Relaxed structures: BaPtInSn2

Biaxial strain was applied to BaPtInSn2 in the (001) plane. Positive strain is tensile. Indices refer to the conventional cell of the ordered crystal (Imm2). On the tetragonal axes of the simpler crystal in which In and Sn aren't told apart, (001) is of the type {001}. The atoms and the rest of the lattice relaxed, so that the only stress is the imposed one.

BaPtInSn2 (Imm2), relaxed in SG4 (VASP):
{"group": "Imm2", "cell": {"a": 4.749, "b": 4.9, "c": 11.266}, "sites": [["Ba", "2a", 0, 0, 0.9972], ["In", "2b", 0, 0.5, 0.7438], ["Pt", "2a", 0, 0, 0.644], ["Sn", "2a", 0, 0, 0.4127], ["Sn", "2b", 0, 0.5, 0.2486]]}

BaPtInSn2 (Imm2), relaxed in r2SCAN+D3(BJ)+SOC (our DFT code):
{"group": "Imm2", "cell": {"a": 4.779, "b": 4.917, "c": 11.306}, "sites": [["Ba", "2a", 0, 0, 0.9969], ["In", "2b", 0, 0.5, 0.7442], ["Pt", "2a", 0, 0, 0.6445], ["Sn", "2a", 0, 0, 0.413], ["Sn", "2b", 0, 0.5, 0.2475]]}

BaPtInSn2 (Imm2), relaxed in rev-vdW-DF2 (CP2K):
{"group": "Imm2", "cell": {"a": 4.897, "b": 5.026, "c": 11.475}, "sites": [["Ba", "2a", 0, 0, 0.9977], ["In", "2b", 0, 0.5, 0.7418], ["Pt", "2a", 0, 0, 0.6454], ["Sn", "2a", 0, 0, 0.4134], ["Sn", "2b", 0, 0.5, 0.2479]]}

BaPtInSn2 (Imm2), -1.6% biaxial strain in the (001) plane, relaxed in r2SCAN (our DFT code):
{"group": "Imm2", "cell": {"a": 4.732, "b": 4.875, "c": 11.558}, "sites": [["Ba", "2a", 0, 0, 0.9982], ["In", "2b", 0, 0.5, 0.7445], ["Pt", "2a", 0, 0, 0.642], ["Sn", "2a", 0, 0, 0.4135], ["Sn", "2b", 0, 0.5, 0.248]]}

BaPtInSn2 (Imm2), -1.6% biaxial strain in the (001) plane, relaxed in PBEsol (our DFT code):
{"group": "Imm2", "cell": {"a": 4.687, "b": 4.833, "c": 11.45}, "sites": [["Ba", "2a", 0, 0, 0.9979], ["In", "2b", 0, 0.5, 0.7444], ["Pt", "2a", 0, 0, 0.6415], ["Sn", "2a", 0, 0, 0.4134], ["Sn", "2b", 0, 0.5, 0.249]]}

BaPtInSn2 (Imm2), -1.6% biaxial strain in the (001) plane, relaxed in SG4 (VASP):
{"group": "Imm2", "cell": {"a": 4.673, "b": 4.822, "c": 11.453}, "sites": [["Ba", "2a", 0, 0, 0.998], ["In", "2b", 0, 0.5, 0.7446], ["Pt", "2a", 0, 0, 0.6411], ["Sn", "2a", 0, 0, 0.4134], ["Sn", "2b", 0, 0.5, 0.2491]]}

BaPtInSn2 (Imm2), -1.6% biaxial strain in the (001) plane, relaxed in HSE06 (our DFT code):
{"group": "Imm2", "cell": {"a": 4.718, "b": 4.855, "c": 11.585}, "sites": [["Ba", "2a", 0, 0, 0.997], ["In", "2b", 0, 0.5, 0.745], ["Pt", "2a", 0, 0, 0.642], ["Sn", "2a", 0, 0, 0.4148], ["Sn", "2b", 0, 0.5, 0.2474]]}

BaPtInSn2 (Imm2), -1.6% biaxial strain in the (001) plane, relaxed in rev-vdW-DF2 (CP2K):
{"group": "Imm2", "cell": {"a": 4.818, "b": 4.946, "c": 11.67}, "sites": [["Ba", "2a", 0, 0, 0.9991], ["In", "2b", 0, 0.5, 0.7426], ["Pt", "2a", 0, 0, 0.6423], ["Sn", "2a", 0, 0, 0.4138], ["Sn", "2b", 0, 0.5, 0.2485]]}

BaPtInSn2 (Imm2), -0.8% biaxial strain in the (001) plane, relaxed in r2SCAN (our DFT code):
{"group": "Imm2", "cell": {"a": 4.771, "b": 4.915, "c": 11.462}, "sites": [["Ba", "2a", 0, 0, 0.9977], ["In", "2b", 0, 0.5, 0.7441], ["Pt", "2a", 0, 0, 0.6434], ["Sn", "2a", 0, 0, 0.4132], ["Sn", "2b", 0, 0.5, 0.2478]]}

BaPtInSn2 (Imm2), -0.8% biaxial strain in the (001) plane, relaxed in PBEsol (our DFT code):
{"group": "Imm2", "cell": {"a": 4.725, "b": 4.873, "c": 11.353}, "sites": [["Ba", "2a", 0, 0, 0.9974], ["In", "2b", 0, 0.5, 0.744], ["Pt", "2a", 0, 0, 0.6429], ["Sn", "2a", 0, 0, 0.413], ["Sn", "2b", 0, 0.5, 0.2488]]}

BaPtInSn2 (Imm2), -0.8% biaxial strain in the (001) plane, relaxed in SG4 (VASP):
{"group": "Imm2", "cell": {"a": 4.711, "b": 4.861, "c": 11.357}, "sites": [["Ba", "2a", 0, 0, 0.9976], ["In", "2b", 0, 0.5, 0.7441], ["Pt", "2a", 0, 0, 0.6426], ["Sn", "2a", 0, 0, 0.413], ["Sn", "2b", 0, 0.5, 0.2489]]}

BaPtInSn2 (Imm2), -0.8% biaxial strain in the (001) plane, relaxed in HSE06 (our DFT code):
{"group": "Imm2", "cell": {"a": 4.756, "b": 4.894, "c": 11.492}, "sites": [["Ba", "2a", 0, 0, 0.9964], ["In", "2b", 0, 0.5, 0.7444], ["Pt", "2a", 0, 0, 0.6434], ["Sn", "2a", 0, 0, 0.4146], ["Sn", "2b", 0, 0.5, 0.2474]]}

BaPtInSn2 (Imm2), -0.8% biaxial strain in the (001) plane, relaxed in rev-vdW-DF2 (CP2K):
{"group": "Imm2", "cell": {"a": 4.858, "b": 4.986, "c": 11.571}, "sites": [["Ba", "2a", 0, 0, 0.9984], ["In", "2b", 0, 0.5, 0.7422], ["Pt", "2a", 0, 0, 0.6438], ["Sn", "2a", 0, 0, 0.4136], ["Sn", "2b", 0, 0.5, 0.2482]]}

BaPtInSn2 (Imm2), +0.8% biaxial strain in the (001) plane, relaxed in r2SCAN (our DFT code):
{"group": "Imm2", "cell": {"a": 4.848, "b": 4.994, "c": 11.286}, "sites": [["Ba", "2a", 0, 0, 0.9967], ["In", "2b", 0, 0.5, 0.7434], ["Pt", "2a", 0, 0, 0.6461], ["Sn", "2a", 0, 0, 0.4126], ["Sn", "2b", 0, 0.5, 0.2474]]}

BaPtInSn2 (Imm2), +0.8% biaxial strain in the (001) plane, relaxed in PBEsol (our DFT code):
{"group": "Imm2", "cell": {"a": 4.801, "b": 4.951, "c": 11.173}, "sites": [["Ba", "2a", 0, 0, 0.9965], ["In", "2b", 0, 0.5, 0.7432], ["Pt", "2a", 0, 0, 0.6458], ["Sn", "2a", 0, 0, 0.4124], ["Sn", "2b", 0, 0.5, 0.2483]]}

BaPtInSn2 (Imm2), +0.8% biaxial strain in the (001) plane, relaxed in SG4 (VASP):
{"group": "Imm2", "cell": {"a": 4.787, "b": 4.939, "c": 11.177}, "sites": [["Ba", "2a", 0, 0, 0.9967], ["In", "2b", 0, 0.5, 0.7434], ["Pt", "2a", 0, 0, 0.6455], ["Sn", "2a", 0, 0, 0.4124], ["Sn", "2b", 0, 0.5, 0.2483]]}

BaPtInSn2 (Imm2), +0.8% biaxial strain in the (001) plane, relaxed in HSE06 (our DFT code):
{"group": "Imm2", "cell": {"a": 4.833, "b": 4.973, "c": 11.304}, "sites": [["Ba", "2a", 0, 0, 0.9957], ["In", "2b", 0, 0.5, 0.7435], ["Pt", "2a", 0, 0, 0.646], ["Sn", "2a", 0, 0, 0.4136], ["Sn", "2b", 0, 0.5, 0.2474]]}

BaPtInSn2 (Imm2), +0.8% biaxial strain in the (001) plane, relaxed in rev-vdW-DF2 (CP2K):
{"group": "Imm2", "cell": {"a": 4.936, "b": 5.066, "c": 11.382}, "sites": [["Ba", "2a", 0, 0, 0.9971], ["In", "2b", 0, 0.5, 0.7414], ["Pt", "2a", 0, 0, 0.647], ["Sn", "2a", 0, 0, 0.4131], ["Sn", "2b", 0, 0.5, 0.2476]]}

BaPtInSn2 (Imm2), +1.6% biaxial strain in the (001) plane, relaxed in r2SCAN (our DFT code):
{"group": "Imm2", "cell": {"a": 4.886, "b": 5.034, "c": 11.202}, "sites": [["Ba", "2a", 0, 0, 0.9963], ["In", "2b", 0, 0.5, 0.7431], ["Pt", "2a", 0, 0, 0.6474], ["Sn", "2a", 0, 0, 0.4123], ["Sn", "2b", 0, 0.5, 0.2471]]}

BaPtInSn2 (Imm2), +1.6% biaxial strain in the (001) plane, relaxed in PBEsol (our DFT code):
{"group": "Imm2", "cell": {"a": 4.839, "b": 4.99, "c": 11.085}, "sites": [["Ba", "2a", 0, 0, 0.9961], ["In", "2b", 0, 0.5, 0.7429], ["Pt", "2a", 0, 0, 0.6473], ["Sn", "2a", 0, 0, 0.412], ["Sn", "2b", 0, 0.5, 0.2479]]}

BaPtInSn2 (Imm2), +1.6% biaxial strain in the (001) plane, relaxed in optB88-vdW (VASP):
{"group": "Imm2", "cell": {"a": 4.921, "b": 5.08, "c": 11.227}, "sites": [["Ba", "2a", 0, 0, 0.9972], ["In", "2b", 0, 0.5, 0.7425], ["Pt", "2a", 0, 0, 0.6469], ["Sn", "2a", 0, 0, 0.4113], ["Sn", "2b", 0, 0.5, 0.2483]]}

BaPtInSn2 (Imm2), +1.6% biaxial strain in the (001) plane, relaxed in SG4 (VASP):
{"group": "Imm2", "cell": {"a": 4.825, "b": 4.978, "c": 11.089}, "sites": [["Ba", "2a", 0, 0, 0.9963], ["In", "2b", 0, 0.5, 0.743], ["Pt", "2a", 0, 0, 0.6469], ["Sn", "2a", 0, 0, 0.412], ["Sn", "2b", 0, 0.5, 0.2479]]}

BaPtInSn2 (Imm2), +1.6% biaxial strain in the (001) plane, relaxed in r2SCAN+D3(BJ)+SOC (our DFT code):
{"group": "Imm2", "cell": {"a": 4.855, "b": 4.995, "c": 11.128}, "sites": [["Ba", "2a", 0, 0, 0.9962], ["In", "2b", 0, 0.5, 0.7434], ["Pt", "2a", 0, 0, 0.6472], ["Sn", "2a", 0, 0, 0.4122], ["Sn", "2b", 0, 0.5, 0.2471]]}

BaPtInSn2 (Imm2), +1.6% biaxial strain in the (001) plane, relaxed in HSE06 (our DFT code):
{"group": "Imm2", "cell": {"a": 4.871, "b": 5.013, "c": 11.216}, "sites": [["Ba", "2a", 0, 0, 0.9954], ["In", "2b", 0, 0.5, 0.7431], ["Pt", "2a", 0, 0, 0.6473], ["Sn", "2a", 0, 0, 0.4132], ["Sn", "2b", 0, 0.5, 0.2474]]}

BaPtInSn2 (Imm2), +1.6% biaxial strain in the (001) plane, relaxed in rev-vdW-DF2 (CP2K):
{"group": "Imm2", "cell": {"a": 4.975, "b": 5.106, "c": 11.293}, "sites": [["Ba", "2a", 0, 0, 0.9966], ["In", "2b", 0, 0.5, 0.7411], ["Pt", "2a", 0, 0, 0.6485], ["Sn", "2a", 0, 0, 0.4127], ["Sn", "2b", 0, 0.5, 0.2473]]}

BaPtInSn2 (Imm2), +1.6% biaxial strain in the (001) plane, other dimensions held, relaxed in r2SCAN (our DFT code):
{"group": "Imm2", "cell": {"a": 4.886, "b": 5.034, "c": 11.371}, "sites": [["Ba", "2a", 0, 0, 0.9962], ["In", "2b", 0, 0.5, 0.743], ["Pt", "2a", 0, 0, 0.6467], ["Sn", "2a", 0, 0, 0.4134], ["Sn", "2b", 0, 0.5, 0.2469]]}

BaPtInSn2 (Imm2), +1.6% biaxial strain in the (001) plane, other dimensions held, relaxed in PBEsol (our DFT code):
{"group": "Imm2", "cell": {"a": 4.839, "b": 4.99, "c": 11.261}, "sites": [["Ba", "2a", 0, 0, 0.996], ["In", "2b", 0, 0.5, 0.7428], ["Pt", "2a", 0, 0, 0.6464], ["Sn", "2a", 0, 0, 0.4132], ["Sn", "2b", 0, 0.5, 0.2477]]}

BaPtInSn2 (Imm2), +1.6% biaxial strain in the (001) plane, other dimensions held, relaxed in SG4 (VASP):
{"group": "Imm2", "cell": {"a": 4.825, "b": 4.978, "c": 11.265}, "sites": [["Ba", "2a", 0, 0, 0.9963], ["In", "2b", 0, 0.5, 0.7429], ["Pt", "2a", 0, 0, 0.6461], ["Sn", "2a", 0, 0, 0.4132], ["Sn", "2b", 0, 0.5, 0.2477]]}

BaPtInSn2 (Imm2), +1.6% biaxial strain in the (001) plane, other dimensions held, relaxed in HSE06 (our DFT code):
{"group": "Imm2", "cell": {"a": 4.871, "b": 5.013, "c": 11.396}, "sites": [["Ba", "2a", 0, 0, 0.9951], ["In", "2b", 0, 0.5, 0.7431], ["Pt", "2a", 0, 0, 0.6466], ["Sn", "2a", 0, 0, 0.4145], ["Sn", "2b", 0, 0.5, 0.2469]]}

BaPtInSn2 (Imm2), +1.6% biaxial strain in the (001) plane, other dimensions held, relaxed in rev-vdW-DF2 (CP2K):
{"group": "Imm2", "cell": {"a": 4.975, "b": 5.106, "c": 11.475}, "sites": [["Ba", "2a", 0, 0, 0.9965], ["In", "2b", 0, 0.5, 0.7409], ["Pt", "2a", 0, 0, 0.6476], ["Sn", "2a", 0, 0, 0.414], ["Sn", "2b", 0, 0.5, 0.2472]]}
